Relaxed structures: Pnma SrNbO3(101) on Fm-3m Pt(100)

1 cell of SrNbO3(101) on 8 of Pt(100), with [010] along [001]; the film is strained by −2.0% and −2.2% in the plane and +1.7% along its normal. The learned potential PET-MAD placed the film on the substrate, for up to three pairs of terminations. DFT then relaxed up to 6 Å on each side of the interface, with the rest of the substrate held and the rest of the film rigid, and the same atoms of each slab alone.

The interface (12 Nb, 36 O, 48 Pt and 12 Sr atoms), relaxed in r2SCAN+rVV10:
108
Lattice="5.5655 5.5655 0 -5.5655 5.5655 0 0 0 35.84" pbc="T T F"
Pt -1.391 1.393 6.692
Pt 1.392 1.393 6.692
Pt -4.173 4.176 6.692
Pt -1.391 4.176 6.692
Pt 1.392 4.176 6.692
Pt 4.175 4.176 6.692
Pt -1.391 6.959 6.692
Pt 1.392 6.959 6.692
Pt 0 0 8.604
Pt -2.783 2.783 8.604
Pt 0 2.783 8.604
Pt 2.783 2.783 8.604
Pt -2.783 5.565 8.604
Pt 0 5.565 8.604
Pt 2.783 5.565 8.604
Pt 0 8.348 8.604
Pt -1.392 1.392 10.565
Pt 1.39 1.391 10.565
Pt -4.175 4.174 10.565
Pt -1.392 4.174 10.565
Pt 1.39 4.174 10.565
Pt 4.173 4.174 10.565
Pt -1.392 6.957 10.565
Pt 1.39 6.957 10.565
Pt -0.02 2.765 12.495
Pt 2.767 2.768 12.496
Pt -2.802 5.549 12.497
Pt 2.763 5.548 12.496
Pt -0.018 5.553 12.495
Pt 5.55 5.551 12.495
Pt -0.019 8.331 12.498
Pt 2.765 8.335 12.496
Pt 1.336 1.35 14.442
Pt -1.439 4.124 14.44
Pt 1.345 4.131 14.447
Pt 4.12 4.133 14.441
Pt -1.442 6.913 14.45
Pt 1.345 6.908 14.443
Pt 4.126 6.915 14.448
Pt 1.342 9.695 14.45
Pt 2.699 2.718 16.413
Pt -2.874 5.485 16.419
Pt -0.077 5.484 16.406
Pt 5.479 5.497 16.41
Pt -0.09 8.266 16.418
Pt 2.711 8.273 16.416
Pt -0.08 2.708 16.454
Pt 2.701 5.494 16.454
Nb 1.624 1.636 18.512
Nb -1.125 4.378 18.511
Nb 4.409 4.417 18.512
Nb 1.665 7.164 18.512
O -2.559 5.763 19.121
O 0.226 8.553 19.12
O 0.198 0.203 19.195
O -2.555 2.95 19.227
O 2.977 2.982 19.216
O 0.226 5.741 19.181
O 0.229 2.99 19.256
O 3.012 5.768 19.256
Sr -3.949 4.372 20.686
Sr -1.167 7.156 20.672
Sr -1.157 1.588 20.768
Sr 1.612 4.384 20.76
O -1.206 4.481 21.267
O -3.912 7.04 21.272
O 1.483 7.173 21.268
O -1.073 9.876 21.271
Nb -1.192 4.385 23.1
Nb -3.965 7.152 23.102
Nb 1.583 7.16 23.099
Nb -1.184 9.932 23.102
O 0.014 2.792 23.194
O -2.766 3.167 23.249
O 3.172 5.951 23.189
O 2.79 3.176 23.252
O -5.209 5.61 23.405
O 0.374 5.592 23.387
O -2.416 5.927 23.442
O 0.038 8.381 23.444
Sr -1.172 1.574 25.176
Sr -3.949 4.348 25.192
O 1.584 1.707 25.277
O -1.166 4.24 25.277
Sr 1.588 4.379 25.267
O 4.253 4.385 25.276
O 1.729 7.127 25.277
Sr -1.202 7.169 25.271
O -0.065 0.465 27.221
O -2.835 5.486 27.221
O -0.049 6.013 27.224
O 0.479 8.801 27.22
Nb -1.175 4.355 27.33
Nb -3.96 7.146 27.328
Nb 1.612 7.142 27.329
Nb -1.18 9.927 27.329
O -2.304 2.702 27.405
O 0.488 3.244 27.392
O 2.722 5.478 27.394
O -2.299 8.262 27.372
Sr -3.933 4.338 29.239
Sr -1.091 1.503 29.261
Sr 1.551 4.423 29.319
Sr -1.151 7.122 29.292
O -1.161 4.487 29.366
O -4.011 7.012 29.355
O 1.462 7.113 29.365
O -1.058 9.963 29.356

The strained slab of Pnma SrNbO3(101) alone (12 Nb, 36 O and 12 Sr atoms), relaxed in r2SCAN+rVV10:
60
Lattice="5.5655 5.5655 0 -5.5655 5.5655 0 0 0 24" pbc="T T F"
O 2.915 2.953 6.946
O -5.409 5.712 6.89
O -2.621 5.732 6.863
O 0.167 5.701 6.874
O 0.137 8.49 6.862
O -2.644 2.946 6.956
O 0.139 2.926 6.968
Nb -1.243 4.34 6.98
O 2.943 5.73 6.97
Nb -4.022 7.104 6.981
Nb 1.528 7.111 6.98
Nb -1.236 9.89 6.981
Sr -1.245 1.548 8.8
Sr -4.026 4.328 8.822
Sr 1.535 4.332 8.83
O -1.246 4.402 8.918
O -3.996 7.037 8.919
Sr -1.252 7.119 8.851
O 1.463 7.115 8.918
O -1.169 9.862 8.919
Nb 1.546 1.545 10.944
O -0.096 2.679 10.866
O -2.879 3.18 10.897
O 2.683 3.183 10.892
Nb -1.233 4.319 10.943
Nb 4.321 4.32 10.944
O 3.188 5.963 10.863
Nb 1.548 7.099 10.943
O -5.172 5.473 11.005
O 0.402 5.464 10.992
O -2.384 5.956 11.026
O -0.089 8.251 11.029
Sr -1.219 1.522 12.911
Sr -3.997 4.297 12.926
O 1.536 1.655 13.011
O -1.214 4.188 13.011
Sr 1.54 4.327 13.001
O 4.206 4.333 13.011
Sr -1.249 7.117 13.005
O 1.681 7.076 13.011
O -0.113 0.413 14.956
O -2.883 5.434 14.956
O -0.097 5.961 14.959
O 0.431 8.749 14.955
O -2.352 2.651 15.139
O 0.44 3.192 15.126
Nb -1.223 4.303 15.064
O 2.674 5.426 15.128
Nb -4.007 7.095 15.062
Nb 1.564 7.091 15.064
O -2.346 8.211 15.107
Nb -1.228 9.875 15.064
Sr -1.139 1.451 16.995
Sr -3.981 4.286 16.974
Sr -1.199 7.07 17.027
O -1.209 4.436 17.101
Sr 1.504 4.372 17.053
O -4.059 6.96 17.089
O 1.414 7.062 17.1
O -1.106 9.911 17.09

The interface (12 Nb, 36 O, 48 Pt and 12 Sr atoms), relaxed in r2SCAN+rVV10:
108
Lattice="5.5655 5.5655 0 -5.5655 5.5655 0 0 0 36" pbc="T T F"
Pt -1.391 1.393 6.526
Pt 1.392 1.393 6.526
Pt -4.173 4.176 6.526
Pt -1.391 4.176 6.526
Pt 1.392 4.176 6.526
Pt 4.175 4.176 6.526
Pt -1.391 6.959 6.526
Pt 1.392 6.959 6.526
Pt 0 0 8.439
Pt -2.783 2.783 8.439
Pt 0 2.783 8.439
Pt 2.783 2.783 8.439
Pt -2.783 5.565 8.439
Pt 0 5.565 8.439
Pt 2.783 5.565 8.439
Pt 0 8.348 8.439
Pt -1.392 1.392 10.4
Pt 1.39 1.391 10.4
Pt -4.175 4.174 10.4
Pt -1.392 4.174 10.4
Pt 1.39 4.174 10.4
Pt 4.173 4.174 10.4
Pt -1.392 6.957 10.4
Pt 1.39 6.957 10.4
Pt 0 0 12.336
Pt -0.002 2.784 12.338
Pt 2.782 2.783 12.336
Pt -2.789 5.571 12.338
Pt -0.001 5.565 12.338
Pt 2.788 5.56 12.338
Pt 0.001 8.347 12.338
Pt 2.782 8.348 12.338
Pt 1.386 1.396 14.285
Pt -4.181 4.186 14.291
Pt -1.404 4.186 14.264
Pt 1.406 4.167 14.29
Pt 1.403 6.944 14.265
Pt 4.18 6.942 14.29
Pt -1.405 6.963 14.291
Pt -1.386 9.733 14.285
Pt -0.015 2.796 16.185
Pt 2.802 5.546 16.238
Pt -2.8 5.582 16.236
Pt 0 5.564 16.183
Pt 0.015 8.332 16.189
Pt 2.783 8.347 16.183
Pt -5.565 5.564 16.262
Pt -2.782 8.347 16.262
Sr 1.179 1.604 18.729
Sr -1.503 4.281 18.712
Sr 1.51 6.833 18.726
Sr -1.171 9.518 18.747
O -1.384 1.77 19.45
O 1.005 4.165 19.451
O -1.002 6.933 19.464
O 1.408 9.347 19.464
O 2.902 2.918 21.214
O 5.426 5.442 21.219
Nb -1.4 1.426 21.254
Nb 1.352 4.179 21.255
O -2.897 5.675 21.256
O 2.626 5.718 21.254
Nb -1.371 6.957 21.264
Nb 1.388 9.714 21.264
O 0.113 2.665 21.642
O -2.695 2.882 21.695
O -0.104 5.474 21.7
O 0.064 8.279 21.692
Sr 1.433 6.912 23.292
Sr -1.384 9.729 23.274
Sr 1.388 1.39 23.363
O 1.582 4.15 23.415
Sr -1.418 4.196 23.377
O -4.194 4.367 23.422
O 4.189 6.764 23.415
O -1.593 6.976 23.422
O 0.251 5.81 25.341
O 2.532 8.09 25.348
O -0.247 3.024 25.375
Nb 1.404 4.166 25.435
Nb 4.177 6.94 25.434
Nb -1.396 6.957 25.436
O -0.257 8.6 25.396
Nb 1.387 9.74 25.436
O -2.522 5.299 25.486
O 3.044 5.297 25.494
O -5.301 5.822 25.525
O -3.044 8.079 25.533
O -1.412 1.443 27.469
O 1.327 4.189 27.469
O -1.315 6.933 27.471
O 1.402 9.656 27.471
Sr -1.389 4.163 27.591
Sr -4.171 6.947 27.611
Sr 1.402 6.94 27.555
Sr -1.383 9.722 27.578
Nb 1.388 4.171 29.437
O -2.794 5.571 29.434
O 2.775 5.567 29.441
Nb -1.379 6.95 29.438
Nb 4.173 6.955 29.436
O -2.765 8.355 29.419
Nb 1.394 9.723 29.437
O -0.01 11.111 29.421
O -2.765 2.79 29.503
O 0.02 2.757 29.484
O -0.008 5.546 29.508
O 0.013 8.329 29.497

The strained slab of Pnma SrNbO3(101) alone (12 Nb, 36 O and 12 Sr atoms), relaxed in r2SCAN+rVV10:
60
Lattice="5.5655 5.5655 0 -5.5655 5.5655 0 0 0 24" pbc="T T F"
O -1.35 1.478 6.949
O -1.27 6.955 6.95
O 1.347 9.642 6.948
Sr 1.324 1.471 7.031
Sr -1.402 4.211 7.041
O 1.257 4.158 6.952
Sr 1.347 7.005 6.996
Sr -1.366 9.755 6.988
Nb -1.402 1.403 8.932
O 3.012 3.032 8.858
Nb -4.185 4.189 8.931
Nb 1.381 4.187 8.932
O 5.317 5.336 8.9
O -3.031 5.814 8.866
O 2.534 5.815 8.88
Nb -1.403 6.969 8.93
O 0.23 2.553 9.032
O -2.555 3.031 9.007
O -0.247 5.339 9.045
O 0.223 8.126 9.032
Sr -1.406 4.18 11.05
O 1.496 4.158 10.966
O -4.183 4.268 10.967
Sr 1.396 6.947 10.987
O 4.172 6.865 10.966
O -1.503 6.98 10.966
Sr -1.388 9.732 10.99
Sr 1.38 1.397 11.054
O 0.251 5.809 12.94
O 2.532 8.089 12.948
O -0.247 3.023 12.974
Nb 1.404 4.165 13.034
Nb 4.177 6.939 13.034
Nb -1.396 6.955 13.036
O -0.257 8.599 12.996
Nb 1.388 9.739 13.035
O -2.522 5.298 13.085
O 3.045 5.296 13.094
O -5.301 5.821 13.124
O -3.044 8.077 13.133
O -1.412 1.442 15.069
O 1.328 4.188 15.069
O -1.315 6.932 15.071
O 1.402 9.655 15.07
Sr -1.389 4.162 15.191
Sr -4.17 6.946 15.211
Sr 1.402 6.939 15.155
Sr -1.382 9.721 15.178
Nb 1.389 4.17 17.036
O -2.794 5.57 17.034
O 2.776 5.566 17.041
Nb -1.379 6.949 17.038
Nb 4.173 6.954 17.036
O -2.764 8.354 17.018
Nb 1.394 9.722 17.037
O -0.009 11.109 17.02
O -2.764 2.788 17.103
O 0.02 2.756 17.084
O -0.008 5.545 17.107
O 0.014 8.328 17.096
